Relaxed surfaces of KMn2N2 (I4/mmm)

Miller indices refer to the conventional cell with roughly a = 3.5 Å, c = 10.4 Å. A slab's termination, or an adsorbate's site, needn't be the most stable one. Unless it was free, the lattice is the bulk crystal's, which may come from another functional.

A (001) slab (4 K, 8 Mn and 8 N atoms), relaxed in r2SCAN:
20
Lattice="5.1255 0 0 0 5.1255 0 0 0 27.0808" pbc="T T F"
K 0 0 7.888
N 2.563 0 9.928
N 0 2.563 9.928
Mn 1.288 1.288 10.665
Mn 3.838 1.288 10.665
Mn 1.288 3.838 10.665
Mn 3.838 3.838 10.665
N 0 0 11.478
N 2.563 2.563 11.505
K 2.563 0 13.54
K 0 2.563 13.54
N 0 0 15.576
N 2.563 2.563 15.603
Mn 1.275 1.275 16.416
Mn 3.851 1.275 16.416
Mn 1.275 3.851 16.416
Mn 3.851 3.851 16.416
N 2.563 0 17.153
N 0 2.563 17.153
K 2.563 2.563 19.193
